Relaxed structures from a DFT study of these cases:
- an O vacancy near the interface of amorphous SiO2 on amorphous InGaZnO4
- an O vacancy with added 2 H near the interface of amorphous SiO2 on amorphous InGaZnO4

They can include metastable forms and reference structures, such as a clean host or a free molecule. Learned potentials proposed many of the starting structures, and made any amorphous part.

A periodic cell (Ga20H2In20O149Si35Zn20, charge +4), relaxed in r2SCAN:
246
Lattice="11 0 0 0 11 0 0 0 26.3236" pbc="T T T"
Si 9.329 10.07 0.147
O 4.732 10.258 0.148
O 7.638 9.956 0.261
O 6.747 1.885 0.383
O 9.808 0.525 0.528
Zn 8.885 2.122 0.466
Zn 0.469 5.796 0.543
O 1.589 7.46 0.51
O 4.674 3.723 0.566
Ga 6.284 0.157 0.724
O 2.168 2.49 0.733
O 2.069 10.374 0.807
In 5.422 5.779 0.886
O 9.563 6.008 1
O 6.624 7.472 1.166
O 10.031 9.015 1.199
In 8.612 7.569 1.849
Ga 0.952 8.738 1.845
Zn 3.06 3.857 1.935
O 9.155 3.205 2.075
In 1.877 0.981 2.159
O 1.122 4.73 2.173
O 6.053 10.858 2.516
Zn 4.601 9.43 2.61
O 4.343 5.421 2.686
Ga 10.76 3.604 2.811
O 2.748 8.478 2.825
O 0.058 7.476 3.089
O 0.746 10.264 3.144
Zn 7.917 2.407 3.227
O 6.095 2.884 3.258
O 3.49 10.978 3.337
O 0.556 2.059 3.419
O 3.23 2.611 3.49
Zn 3.721 7.024 3.716
O 8.194 8.548 3.671
Ga 5.578 4.552 3.804
Zn 0.909 5.899 3.806
Zn 7.423 10.295 3.811
O 7.042 5.678 3.904
In 5.029 1.257 3.989
Ga 2.263 9.832 4.138
O 8.569 0.86 4.197
O 5.163 8.302 4.234
O 10.409 4.489 4.486
In 10.644 0.596 4.61
In 10.004 8.125 4.743
Zn 6.861 7.458 4.816
O 2.451 6.168 4.962
Ga 2.544 2.197 5.15
In 8.461 4.938 5.249
O 6.223 10.977 5.291
O 1.722 0.577 5.467
O 4.835 4.676 5.511
O 2.693 9.038 5.712
O 10.565 9.815 5.702
O 7.312 3.252 5.778
O 8.661 6.939 5.889
Zn 5.059 9.4 5.917
O 4.253 1.909 5.951
Zn 10.814 3.522 6.243
O 0.234 7.017 6.154
In 7.809 1.213 6.294
O 1.836 3.543 6.327
Ga 3.155 4.961 6.251
O 10.003 1.736 6.409
Ga 1.955 7.535 6.491
Ga 5.682 3.563 6.779
O 6.212 7.992 6.88
O 9.444 4.701 7.253
In 2.056 10.478 7.282
O 3.209 6.431 7.431
Ga 10.015 6.526 7.449
Zn 9.987 10.201 7.439
O 8.125 10.392 7.492
O 4.309 10.189 7.58
Ga 4.524 1.022 7.667
O 6.155 1.91 7.704
O 3.949 3.906 7.886
Zn 5.237 6.627 7.876
O 6.452 4.904 7.985
Ga 7.471 8.745 7.987
O 1.615 8.587 8.155
O 2.745 1.276 8.294
Ga 2.318 3.062 8.37
O 0.327 0.003 8.469
Zn 10.301 1.688 8.454
Ga 8.08 4.113 8.544
O 8.824 7.525 8.575
O 8.452 2.297 8.698
O 0.514 3.212 8.844
O 0.425 6.141 8.789
In 2.338 7.021 9.413
Ga 6.782 1.645 9.541
O 4.498 7.666 9.456
O 5.033 0.794 9.687
Zn 4.767 4.077 9.735
Ga 10.869 4.69 9.743
O 6.937 9.047 9.764
In 4.828 9.699 9.752
O 9.011 4.997 9.948
Zn 0.818 9.655 9.945
O 3.038 3.118 10.238
Ga 8.386 6.742 10.227
O 6.528 3.404 10.348
O 2.746 10.106 10.477
O 3.655 5.623 10.62
In 2.976 1.133 10.698
H 6.648 5.229 10.842
O 6.649 6.213 10.881
O 10.276 10.524 10.856
O 7.468 0.757 11.041
O 1.419 8.056 11.094
In 8.34 9.836 11.135
Ga 4.886 6.928 11.196
O 0.666 4.986 11.408
O 9.629 2.595 11.611
Zn 2.523 4.333 11.63
O 9.177 7.632 11.582
Ga 10.538 0.999 11.94
O 4.833 8.695 11.943
O 1.302 1.591 12.101
In 7.584 2.553 12.13
In 0.228 6.972 12.4
O 3.828 0.412 12.485
In 2.761 9.258 12.59
Zn 10.694 3.833 12.67
O 5.612 2.568 12.957
O 4.604 6.27 13.109
O 7.609 9.43 13.089
Si 4.86 1.175 13.449
O 9.886 0.043 13.475
O 2.925 4.419 13.536
O 2.122 7.099 13.505
Zn 8.583 7.832 13.548
O 10.161 5.528 13.575
H 5.34 6.769 13.649
Ga 5.747 9.22 13.564
O 10.473 8.4 13.794
O 5.98 0.105 13.876
O 1.357 10.3 13.859
Si 3.171 5.992 13.952
O 8.226 2.096 14.14
Zn 7.927 0.142 14.187
In 1.76 1.492 14.201
O 10.896 2.676 14.202
Si 10.813 9.908 14.237
O 6.313 7.533 14.315
O 4.034 9.247 14.489
O 3.912 1.832 14.619
In 4.826 3.739 14.628
O 6.387 4.966 14.954
Si 9.508 2.578 15.057
Si 9.721 5.493 15.141
O 8.481 6.596 15.191
Si 6.831 6.428 15.415
O 3.594 5.834 15.53
O 9.127 4.067 15.564
O 10.364 10.069 15.793
O 10.932 5.868 16.11
Si 4.028 9.589 16.105
O 1.646 1.768 16.181
O 9.713 1.589 16.306
O 5.394 10.411 16.36
O 7.881 10.838 16.398
O 2.755 10.426 16.6
Si 9.498 0.052 16.745
O 4.336 3.758 16.826
O 6.493 6.893 16.908
O 4.207 8.254 16.977
Si 3.502 5.193 17.056
Si 6.477 0.187 17.234
O 6.136 1.787 17.187
Si 2.318 0.85 17.296
O 1.984 4.937 17.469
Si 0.479 5.57 17.607
Si 5.246 7.369 17.845
Si 4.855 2.538 17.876
O 3.649 1.5 17.992
O 4.35 6.032 18.126
O 0.564 7.021 18.294
O 9.813 10.758 18.275
O 10.528 4.559 18.424
O 1.278 0.616 18.499
O 6.538 10.66 18.75
O 5.881 8.123 19.123
Si 10.831 0.649 19.205
O 5.305 3.224 19.25
O 10.086 2.08 19.251
O 2.614 8.103 19.571
Si 10.336 3.596 19.726
Si 1.165 7.397 19.74
Si 5.931 9.609 19.844
O 4.384 9.935 20.192
O 3.144 4.039 20.404
O 0.191 8.417 20.517
O 0.683 3.526 20.595
Si 4.729 3.9 20.615
O 1.358 6.035 20.571
O 0.029 0.032 20.668
O 9.13 4.143 20.675
O 5.298 5.402 20.824
Si 3.351 8.857 20.811
Si 1.785 4.572 21.079
O 6.739 9.712 21.224
Si 0.608 9.717 21.407
O 2.218 9.672 21.626
O 4.091 7.702 21.697
O 5.054 2.993 21.904
Si 5.024 6.425 22.055
Si 8.86 3.969 22.265
O 7.6 3.007 22.517
O 6.481 6.959 22.455
O 1.918 4.655 22.679
Si 6.817 10.348 22.743
O 6.131 0.813 22.797
Si 6.158 2.41 22.937
O 8.921 8.007 22.868
O 10.939 9.676 22.857
O 10.225 3.444 22.955
O 8.545 5.388 23.046
O 8.41 10.575 23.019
Si 7.863 6.864 23.241
O 4.357 5.548 23.273
Si 9.47 9.434 23.436
Si 2.925 5.029 23.872
O 6.157 9.401 23.858
O 5.784 2.858 24.466
Si 10.607 3.429 24.531
O 2.366 6.315 24.703
O 0.757 2.328 24.817
O 2.992 3.675 24.788
O 7.591 6.909 24.856
O 9.647 9.416 25.034
O 2.858 9.059 25.063
O 3.009 0.893 25.161
O 9.147 3.152 25.238
O 10.925 4.906 25.172
Si 2.264 2.348 25.424
In 8.734 5.244 25.612
In 6.21 8.437 25.625
Si 2.775 7.541 25.678
Si 3.148 10.435 25.903
Si 5.964 3.193 26.039
O 4.332 7.248 26.149
O 6.895 4.528 26.281

A periodic cell (Ga20H2In20O149Si35Zn20, charge +4), relaxed in r2SCAN:
246
Lattice="11 0 0 0 11 0 0 0 26.3236" pbc="T T T"
Si 9.346 10.096 0.124
O 7.652 9.988 0.228
O 4.735 10.288 0.167
O 6.753 1.917 0.429
O 9.82 0.547 0.529
Zn 8.893 2.138 0.459
Zn 0.48 5.816 0.526
O 1.591 7.484 0.525
O 4.678 3.753 0.607
Ga 6.298 0.176 0.731
O 2.16 2.511 0.733
O 2.073 10.399 0.816
In 5.437 5.816 0.928
O 9.579 6.022 1.009
O 6.66 7.499 1.173
O 10.042 9.034 1.173
Zn 3.06 3.881 1.936
In 8.652 7.59 1.877
Ga 0.946 8.767 1.854
O 9.164 3.216 2.068
In 1.886 1.006 2.167
O 1.13 4.756 2.165
O 6.07 10.877 2.522
Zn 4.598 9.45 2.605
O 4.339 5.448 2.711
Ga 10.768 3.627 2.8
O 2.726 8.5 2.836
O 0.015 7.516 3.105
O 0.743 10.299 3.149
Zn 7.936 2.401 3.212
O 6.128 2.907 3.337
O 3.5 10.988 3.343
O 0.566 2.089 3.427
O 3.259 2.617 3.481
Zn 3.7 7.052 3.734
O 8.198 8.57 3.692
Ga 5.561 4.574 3.835
Zn 0.894 5.936 3.787
Zn 7.42 10.311 3.837
O 7.035 5.691 3.905
In 5.037 1.268 3.995
Ga 2.257 9.859 4.148
O 8.568 0.876 4.226
O 5.155 8.325 4.223
O 10.396 4.525 4.457
In 10.653 0.621 4.621
Zn 6.85 7.47 4.818
In 9.992 8.158 4.795
O 2.418 6.205 4.964
Ga 2.559 2.236 5.146
In 8.456 4.946 5.234
O 6.211 10.994 5.308
O 1.757 0.604 5.457
O 4.83 4.715 5.543
O 2.671 9.052 5.723
O 10.625 9.845 5.735
O 7.317 3.282 5.915
O 8.636 6.947 5.904
Zn 5.048 9.41 5.915
O 4.28 1.966 5.979
Zn 10.857 3.549 6.199
O 0.199 7.053 6.212
In 7.814 1.216 6.337
O 1.836 3.575 6.254
Ga 3.123 4.976 6.25
O 10.025 1.77 6.397
Ga 1.925 7.56 6.505
Ga 5.609 3.52 6.803
O 6.179 7.97 6.856
O 9.471 4.697 7.213
In 2.027 10.506 7.272
O 3.158 6.445 7.427
O 8.139 10.311 7.42
Ga 9.978 6.534 7.5
Zn 9.997 10.217 7.478
O 4.273 10.188 7.576
Ga 4.501 1.007 7.681
O 6.127 1.845 7.766
O 3.93 3.967 7.911
Zn 5.171 6.664 7.864
Ga 7.462 8.684 7.975
O 6.405 4.803 8.087
O 1.615 8.62 8.205
O 2.76 1.285 8.337
Zn 10.347 1.736 8.421
Ga 8.115 4.044 8.41
O 0.339 0.038 8.49
Ga 2.412 3.085 8.534
O 8.718 7.415 8.626
O 8.441 2.231 8.653
O 0.579 3.23 8.845
O 0.379 6.149 8.827
In 2.311 6.977 9.422
O 4.424 7.665 9.428
Ga 6.767 1.524 9.571
Zn 5.046 4.365 9.718
Ga 10.844 4.664 9.745
O 6.865 9.089 9.7
In 4.771 9.657 9.745
O 5.015 0.709 9.803
O 8.979 4.858 9.905
Zn 0.865 9.608 9.937
O 3.17 3.098 10.321
Ga 8.167 6.528 10.255
O 6.396 3.137 10.504
O 3.626 5.651 10.631
O 6.48 6.078 10.749
O 2.76 10.09 10.662
In 2.995 1.116 10.772
O 10.252 10.324 10.808
O 7.625 0.694 11.023
O 1.405 7.986 11.112
In 8.309 9.677 11.088
Ga 4.934 6.911 11.168
O 0.697 4.949 11.39
O 9.743 2.558 11.492
Zn 2.589 4.341 11.64
O 9.075 7.458 11.556
Ga 10.473 0.865 11.781
H 5.493 2.802 11.795
O 1.194 1.497 11.945
In 7.771 2.551 12.037
O 4.79 8.651 11.952
In 0.141 6.894 12.334
Zn 10.801 3.75 12.632
In 2.691 9.036 12.636
O 5.574 2.625 12.792
O 3.545 0.843 12.86
O 7.609 9.347 13.065
O 4.56 6.252 13.184
O 9.866 10.994 13.403
O 2.056 7.031 13.548
Zn 8.524 7.711 13.5
Ga 5.745 9.169 13.519
O 5.985 0.075 13.559
Si 4.919 1.259 13.583
O 2.923 4.366 13.576
O 10.159 5.437 13.559
H 5.292 6.732 13.71
O 10.409 8.325 13.724
O 1.305 10.184 13.819
In 1.702 1.34 14.003
Si 3.128 5.944 13.998
Zn 7.912 0.098 14.076
O 8.227 2.07 14.072
O 10.907 2.606 14.149
Si 10.749 9.825 14.172
O 6.327 7.533 14.369
O 4.048 9.251 14.464
In 4.839 3.863 14.786
O 4.632 1.893 15.007
Si 9.522 2.532 15.001
O 6.462 4.977 14.99
Si 9.739 5.438 15.128
O 8.522 6.567 15.216
O 9.15 4.006 15.548
Si 6.875 6.441 15.459
O 3.565 5.788 15.587
O 10.308 9.991 15.729
O 1.986 1.855 15.903
O 10.954 5.814 16.097
Si 4.073 9.624 16.075
O 9.773 1.529 16.228
O 5.418 10.501 16.264
O 7.875 10.852 16.361
O 2.778 10.437 16.558
Si 9.493 0.008 16.689
O 4.368 3.814 16.972
O 6.521 6.867 16.961
O 4.301 8.316 16.976
Si 2.399 0.926 17.142
Si 6.489 0.208 17.223
Si 3.482 5.207 17.153
O 6.214 1.809 17.323
O 1.965 4.937 17.551
Si 0.454 5.57 17.62
Si 4.893 2.539 17.945
Si 5.276 7.389 17.874
O 3.679 1.498 17.98
O 1.198 0.823 18.2
O 4.313 6.11 18.177
O 9.826 10.756 18.225
O 0.527 7.034 18.282
O 10.486 4.578 18.435
O 6.528 10.595 18.707
Si 10.857 0.707 19.081
O 10.052 2.098 19.235
O 5.899 8.1 19.178
O 5.297 3.178 19.354
O 2.583 8.108 19.562
Si 10.306 3.606 19.732
Si 1.126 7.415 19.73
Si 5.922 9.605 19.851
O 4.368 9.924 20.174
O 3.127 4.096 20.419
O 0.217 0.08 20.506
O 0.16 8.455 20.494
O 0.661 3.548 20.596
O 1.3 6.061 20.578
Si 4.703 3.906 20.674
O 9.096 4.14 20.679
Si 3.341 8.844 20.802
O 5.32 5.392 20.86
Si 1.754 4.605 21.088
O 6.713 9.758 21.236
Si 0.622 9.765 21.346
O 2.216 9.644 21.641
O 4.088 7.692 21.68
O 4.976 3.02 21.991
Si 5.033 6.436 22.069
Si 8.829 3.989 22.271
O 7.548 3.055 22.536
O 6.483 6.995 22.468
O 1.904 4.694 22.689
O 6.088 0.844 22.825
O 10.883 9.817 22.759
Si 6.775 10.379 22.761
O 8.924 8.056 22.858
Si 6.118 2.439 22.98
O 10.194 3.451 22.954
O 8.552 5.425 23.032
O 8.362 10.62 23.046
Si 7.877 6.902 23.236
O 4.355 5.576 23.293
Si 9.459 9.498 23.409
Si 2.921 5.053 23.882
O 6.116 9.42 23.866
O 5.776 2.872 24.517
Si 10.596 3.453 24.526
O 2.372 6.334 24.729
O 0.749 2.356 24.812
O 2.989 3.696 24.794
O 7.615 6.944 24.854
O 9.692 9.474 25.002
O 2.867 9.079 25.079
O 3.003 0.914 25.163
O 9.138 3.183 25.242
O 10.918 4.934 25.157
Si 2.256 2.369 25.425
In 8.732 5.274 25.625
In 6.223 8.455 25.632
Si 2.784 7.564 25.7
Si 3.152 10.46 25.912
Si 5.966 3.223 26.082
O 4.34 7.275 26.18
O 6.895 4.562 26.306

A periodic cell (Ga20H2In20O149Si35Zn20, charge +4), relaxed in r2SCAN:
246
Lattice="11 0 0 0 11 0 0 0 26.3236" pbc="T T T"
O 6.866 4.534 0.059
Si 9.348 10.069 0.152
O 7.678 10.072 0.267
O 6.719 1.903 0.376
Zn 8.775 2.095 0.409
O 4.574 10.339 0.433
Zn 0.528 5.764 0.538
O 9.922 0.54 0.584
O 4.621 3.72 0.644
O 1.631 7.43 0.61
O 1.896 2.453 0.701
Ga 6.244 0.178 0.765
O 1.837 10.343 0.778
In 5.469 5.822 1.016
O 9.634 5.931 1.128
O 6.829 7.436 1.162
O 10.042 9.012 1.182
In 0.795 0.915 1.666
Zn 2.959 3.702 1.873
Ga 0.931 8.729 1.917
O 9.291 3.033 2.033
In 8.771 7.531 2.039
O 1.149 4.79 2.221
Zn 4.466 9.682 2.528
O 6.156 0.021 2.572
O 4.397 5.618 2.753
Ga 10.758 3.723 2.862
O 2.599 8.666 2.871
O 10.887 7.549 3.19
O 0.563 10.377 3.173
Zn 8.032 2.415 3.266
O 3.508 0.178 3.37
O 0.64 2.161 3.426
O 6.3 3.014 3.531
O 3.577 3.038 3.564
Zn 3.638 7.203 3.664
O 8.19 8.6 3.792
Ga 5.426 4.588 3.903
Zn 0.845 5.984 3.88
Zn 7.389 10.353 3.938
In 5.075 1.385 3.963
O 6.997 5.74 3.994
O 5.087 8.514 4.068
Ga 2.204 10.141 4.123
O 8.596 0.902 4.329
O 10.279 4.596 4.471
Zn 6.66 7.534 4.671
In 10.672 0.748 4.772
Ga 2.501 2.359 4.882
O 2.425 6.342 4.938
In 9.982 8.318 4.946
In 8.414 5.116 5.337
O 6.172 0.097 5.382
O 1.787 0.733 5.431
O 4.843 4.863 5.642
O 2.655 9.184 5.669
Zn 4.929 9.442 5.843
O 4.275 2.106 5.899
O 1.755 3.715 5.905
O 10.837 9.931 5.861
Ga 3.057 5.011 6.219
O 0.211 7.079 6.237
O 8.633 7.172 6.187
O 7.355 3.404 6.262
In 7.787 1.218 6.441
Zn 10.887 3.591 6.373
Ga 1.946 7.655 6.448
O 10.002 1.82 6.525
O 6.065 7.907 6.654
Ga 5.456 3.578 6.905
O 8.245 10.134 7.115
O 9.479 4.798 7.236
In 1.952 10.562 7.265
Ga 4.429 1.003 7.387
O 3.104 6.49 7.399
Ga 10.03 6.615 7.6
Ga 7.535 8.477 7.645
O 4.257 10.2 7.551
Zn 10.013 10.343 7.561
Zn 5.102 6.694 7.814
O 5.963 1.85 7.891
O 3.776 4.005 7.856
Ga 8.039 3.933 8.13
O 6.345 4.855 8.174
O 1.649 8.638 8.189
O 2.828 1.268 8.308
O 0.349 0.113 8.585
O 0.619 3.363 8.604
Zn 10.336 1.8 8.681
O 8.335 2.163 8.657
Ga 2.465 3.027 8.676
O 8.704 7.378 8.789
O 0.339 6.212 8.941
O 6.786 9.222 9.237
In 2.383 6.917 9.405
O 4.449 7.612 9.453
Ga 6.567 1.509 9.674
Ga 10.889 4.643 9.742
In 4.709 9.622 9.672
Zn 5.362 4.627 9.9
O 8.953 4.587 9.924
Zn 0.955 9.445 9.903
O 5.061 0.582 10.199
Ga 8.203 6.344 10.302
O 2.952 2.979 10.465
O 6.411 3.138 10.62
O 3.741 5.573 10.596
In 8.21 9.746 10.561
O 10.25 9.97 10.702
O 2.709 10.051 10.668
O 6.481 6.117 10.808
O 10.222 2.197 10.868
O 7.784 0.797 10.982
In 3.132 1.025 10.974
O 1.539 7.845 11.129
In 8.346 2.896 11.368
O 0.754 4.803 11.397
Ga 4.915 6.931 11.362
Ga 10.645 0.511 11.618
Zn 2.836 4.364 11.751
O 9.181 6.75 11.766
H 5.732 2.74 11.902
O 4.794 8.765 11.905
O 1.276 1.258 12.08
Zn 0.441 3.112 12.235
In 0.295 6.76 12.384
O 7.528 9.369 12.458
In 2.759 8.997 12.709
O 5.374 2.592 12.839
Zn 7.898 0.343 13.073
O 3.566 0.618 13.068
H 9.386 5.545 13.059
O 4.546 6.476 13.157
Zn 8.459 7.863 13.245
O 9.879 10.922 13.232
O 8.473 2.298 13.424
O 10.341 8.254 13.548
Ga 5.813 9.159 13.473
O 3.034 4.45 13.647
O 6.083 0.07 13.672
Si 4.948 1.219 13.695
O 10.14 5.344 13.661
O 2.032 7.057 13.664
O 1.25 10.059 13.859
O 0.056 2.595 14.009
Si 3.255 6.063 14.023
Si 10.662 9.725 14.086
In 1.75 1.134 14.214
O 6.818 7.816 14.348
O 4.155 9.217 14.527
Si 9.572 2.495 14.668
In 4.96 3.894 14.706
O 6.472 5.163 14.876
O 4.625 1.928 15.082
Si 9.707 5.313 15.287
Si 6.961 6.579 15.428
O 9.147 3.828 15.487
O 8.604 6.456 15.506
O 3.632 5.912 15.623
O 10.108 9.813 15.588
O 9.606 1.332 15.769
O 1.877 1.937 16.03
O 0.058 5.603 16.082
Si 4.101 9.677 16.116
O 2.789 10.571 16.444
O 5.402 10.564 16.413
Si 9.429 10.928 16.553
O 7.85 10.733 16.705
O 4.508 3.899 16.931
O 6.427 7.048 16.869
Si 3.585 5.265 17.137
O 4.178 8.424 17.115
Si 2.474 1.009 17.2
Si 6.485 0.243 17.384
O 6.317 1.871 17.385
O 2.09 4.916 17.584
Si 0.561 5.482 17.616
Si 4.99 2.635 17.924
Si 5.248 7.485 17.888
O 3.787 1.584 17.954
O 10.113 10.769 17.984
O 4.37 6.155 18.215
O 0.541 6.961 18.259
O 1.429 0.852 18.402
O 10.585 4.506 18.44
O 6.375 10.749 18.92
Si 10.96 0.678 19.015
O 10.107 2.042 19.148
O 5.893 8.173 19.206
O 5.302 3.291 19.356
O 2.522 8.014 19.64
Si 10.351 3.524 19.708
Si 1.048 7.351 19.741
Si 5.824 9.639 19.954
O 4.258 9.88 20.276
O 0.127 0.014 20.462
O 3.117 4.199 20.473
O 0.067 8.401 20.475
O 0.669 3.466 20.642
O 9.085 4.023 20.602
O 1.145 6.009 20.628
Si 4.692 3.966 20.685
Si 3.246 8.781 20.874
O 5.353 5.425 20.952
Si 1.704 4.588 21.129
Si 0.525 9.718 21.318
O 6.577 9.73 21.38
O 2.099 9.573 21.687
O 3.996 7.655 21.786
O 4.931 3.027 21.979
Si 8.779 3.97 22.186
Si 4.984 6.434 22.161
O 7.505 3.046 22.523
O 1.846 4.689 22.74
O 6.382 7.055 22.655
O 10.784 9.838 22.731
O 8.506 5.45 22.822
O 6.002 0.869 22.912
O 10.13 3.469 22.93
O 8.845 8.092 22.878
Si 6.679 10.403 22.869
Si 6.064 2.469 22.982
O 8.271 10.647 23.131
Si 7.866 6.87 23.22
O 4.316 5.523 23.355
Si 9.389 9.527 23.416
Si 2.878 5.018 23.927
O 6.043 9.522 24.068
O 5.728 2.953 24.513
Si 10.534 3.437 24.488
O 0.667 2.299 24.731
O 2.92 3.645 24.828
O 2.377 6.285 24.83
O 7.717 6.852 24.86
O 9.684 9.518 25.012
O 2.924 0.874 25.215
O 9.085 3.154 25.227
O 10.877 4.888 25.182
O 2.89 9.045 25.168
Si 2.151 2.325 25.4
In 6.349 8.349 25.657
In 8.735 5.233 25.755
Si 2.824 7.525 25.778
Si 3.053 10.44 26.006
Si 5.902 3.23 26.088
O 4.399 7.262 26.226

A periodic cell (Ga20H2In20O149Si35Zn20, charge +4), relaxed in r2SCAN:
246
Lattice="11 0 0 0 11 0 0 0 26.3236" pbc="T T T"
Si 9.34 10.063 0.119
O 4.724 10.274 0.184
O 7.649 9.978 0.263
O 6.773 1.901 0.405
Zn 8.914 2.098 0.382
O 9.854 0.518 0.452
Zn 0.501 5.82 0.494
O 1.62 7.473 0.507
O 4.704 3.718 0.603
Ga 6.289 0.168 0.723
O 2.176 2.492 0.727
O 2.051 10.367 0.783
In 5.455 5.793 0.906
O 9.599 6.011 0.995
O 6.688 7.465 1.148
O 10.056 9.03 1.178
Ga 0.967 8.764 1.833
Zn 3.071 3.871 1.929
In 8.668 7.577 1.865
O 9.204 3.202 1.978
In 1.847 0.976 2.122
O 1.161 4.76 2.126
O 6.06 10.917 2.521
Zn 4.587 9.487 2.594
Ga 10.793 3.631 2.734
O 4.35 5.46 2.688
O 2.737 8.526 2.827
Zn 7.97 2.409 3.114
O 0.035 7.512 3.075
O 0.737 10.301 3.139
O 3.477 0.037 3.311
O 0.582 2.097 3.389
O 3.309 2.69 3.517
O 6.207 2.931 3.473
O 8.208 8.605 3.65
Zn 3.721 7.078 3.718
Ga 5.557 4.604 3.832
Zn 0.919 5.939 3.756
Zn 7.423 10.338 3.82
O 7.031 5.726 3.869
In 5.032 1.294 3.994
Ga 2.257 9.892 4.143
O 8.57 0.918 4.199
O 5.166 8.36 4.21
O 10.416 4.527 4.386
In 10.658 0.656 4.615
In 10.009 8.191 4.747
Zn 6.863 7.517 4.812
O 2.435 6.218 4.937
In 8.503 5.021 5.148
Ga 2.578 2.253 5.153
O 6.222 0.022 5.292
O 1.756 0.627 5.451
O 4.833 4.738 5.538
O 2.694 9.081 5.707
O 10.609 9.873 5.702
O 8.634 7.003 5.849
Zn 5.044 9.432 5.924
O 4.287 1.984 5.988
O 7.424 3.438 6.13
Zn 10.857 3.571 6.156
Ga 3.123 5.017 6.244
O 0.214 7.078 6.159
In 7.806 1.254 6.301
O 1.83 3.592 6.271
O 10.012 1.805 6.378
Ga 1.936 7.59 6.491
Ga 5.576 3.57 6.824
O 6.183 8.007 6.862
O 9.553 4.783 7.121
In 2.042 10.52 7.285
O 3.168 6.479 7.419
Zn 9.985 10.213 7.445
O 8.128 10.384 7.417
Ga 10.021 6.603 7.487
O 4.283 10.223 7.578
Ga 4.509 1.043 7.719
O 6.143 1.907 7.729
O 3.876 3.968 7.888
Zn 5.214 6.673 7.907
Ga 7.454 8.754 7.972
Ga 8.107 4.078 8.124
O 6.329 4.859 8.119
O 1.573 8.631 8.15
O 2.728 1.315 8.302
Zn 10.313 1.728 8.424
Ga 2.31 3.098 8.442
O 0.312 0.045 8.463
O 8.753 7.506 8.584
O 8.442 2.298 8.654
O 0.503 3.248 8.844
O 0.383 6.18 8.821
In 2.305 7.062 9.421
O 4.436 7.709 9.436
Ga 6.827 1.593 9.529
O 5.029 0.82 9.716
Zn 4.766 4.295 9.714
Ga 10.771 4.707 9.721
O 6.888 9.147 9.706
O 8.897 4.905 9.753
In 4.795 9.721 9.774
Zn 0.805 9.679 9.945
Ga 8.188 6.604 10.214
O 3.076 3.144 10.264
H 7.017 4.075 10.35
O 6.436 3.303 10.492
O 2.719 10.138 10.477
O 3.572 5.689 10.624
In 2.974 1.159 10.741
O 6.527 6.148 10.785
O 10.245 10.489 10.847
O 7.485 0.713 11.028
O 1.379 8.077 11.106
In 8.326 9.746 11.12
Ga 4.933 6.926 11.165
O 0.587 4.959 11.388
O 9.101 7.52 11.533
Zn 2.473 4.37 11.614
O 9.566 2.554 11.662
Ga 10.502 0.959 11.94
O 4.791 8.696 11.941
O 1.259 1.576 12.101
In 7.569 2.392 12.275
In 0.164 6.945 12.362
O 3.773 0.399 12.535
In 2.723 9.212 12.591
Zn 10.672 3.791 12.685
O 5.592 2.517 13.005
O 4.552 6.263 13.118
O 7.583 9.387 13.072
O 9.851 0.004 13.472
Si 4.824 1.134 13.502
O 2.88 4.405 13.529
O 2.061 7.074 13.502
Zn 8.513 7.737 13.491
O 10.146 5.484 13.584
H 5.295 6.725 13.649
Ga 5.718 9.177 13.552
O 10.403 8.363 13.758
O 5.961 0.062 13.879
O 1.315 10.254 13.857
Si 3.124 5.981 13.951
Zn 7.913 0.035 14.246
In 1.732 1.441 14.204
O 10.868 2.623 14.219
Si 10.769 9.856 14.224
O 8.198 2.003 14.254
O 6.311 7.506 14.316
O 4.015 9.213 14.498
In 4.776 3.734 14.62
O 3.885 1.81 14.663
O 6.351 4.935 14.972
Si 9.505 2.525 15.11
Si 9.705 5.453 15.147
O 8.461 6.546 15.193
Si 6.813 6.395 15.417
O 3.55 5.81 15.534
O 9.122 4.024 15.585
O 10.327 10.017 15.786
O 10.916 5.843 16.114
Si 4.018 9.56 16.109
O 1.619 1.728 16.186
O 9.733 1.544 16.361
O 5.381 10.39 16.369
O 7.872 10.803 16.422
O 2.744 10.396 16.604
Si 9.495 0.001 16.765
O 4.315 3.74 16.832
O 6.483 6.868 16.913
O 4.198 8.231 16.989
Si 3.482 5.174 17.061
Si 6.462 0.165 17.244
O 6.125 1.765 17.196
Si 2.307 0.82 17.298
O 1.968 4.919 17.49
Si 0.459 5.545 17.61
Si 5.239 7.343 17.85
Si 4.839 2.518 17.875
O 3.636 1.476 17.99
O 4.337 6.009 18.131
O 0.531 6.992 18.31
O 9.819 10.7 18.293
O 10.513 4.523 18.417
O 1.279 0.577 18.511
O 6.528 10.639 18.76
O 5.872 8.098 19.132
Si 10.832 0.611 19.212
O 10.087 2.042 19.253
O 5.287 3.197 19.254
O 2.59 8.085 19.567
Si 10.332 3.561 19.717
Si 1.143 7.375 19.747
Si 5.916 9.586 19.846
O 4.367 9.914 20.184
O 3.139 4.03 20.425
O 0.176 8.398 20.531
O 0.678 3.511 20.591
Si 4.726 3.882 20.617
O 1.346 6.022 20.591
O 0.028 0.013 20.683
O 9.115 4.103 20.654
O 5.307 5.382 20.816
Si 3.337 8.835 20.802
Si 1.775 4.557 21.089
O 6.716 9.696 21.232
Si 0.604 9.697 21.416
O 2.213 9.646 21.634
O 4.082 7.678 21.683
O 5.056 2.986 21.915
Si 5.024 6.41 22.039
Si 8.858 3.95 22.245
O 6.474 6.957 22.446
O 7.606 2.985 22.527
O 1.911 4.639 22.693
Si 6.809 10.339 22.744
O 6.124 0.804 22.808
O 8.916 7.995 22.825
Si 6.159 2.401 22.944
O 10.237 3.444 22.924
O 10.939 9.662 22.87
O 8.543 5.376 23.005
O 8.405 10.562 23.009
Si 7.867 6.848 23.209
O 4.361 5.534 23.261
Si 9.46 9.412 23.417
Si 2.934 5.024 23.87
O 6.153 9.402 23.872
O 5.792 2.846 24.48
Si 10.622 3.45 24.497
O 2.393 6.312 24.712
O 0.768 2.35 24.804
O 3.016 3.677 24.797
O 7.612 6.896 24.827
O 9.608 9.363 25.018
O 10.934 4.929 25.137
O 2.892 9.059 25.055
O 3.011 0.893 25.156
O 9.156 3.177 25.197
Si 2.273 2.352 25.416
In 8.749 5.256 25.613
In 6.257 8.424 25.622
Si 2.809 7.544 25.678
Si 3.154 10.436 25.898
Si 5.98 3.202 26.047
O 4.365 7.253 26.156
O 6.907 4.539 26.275
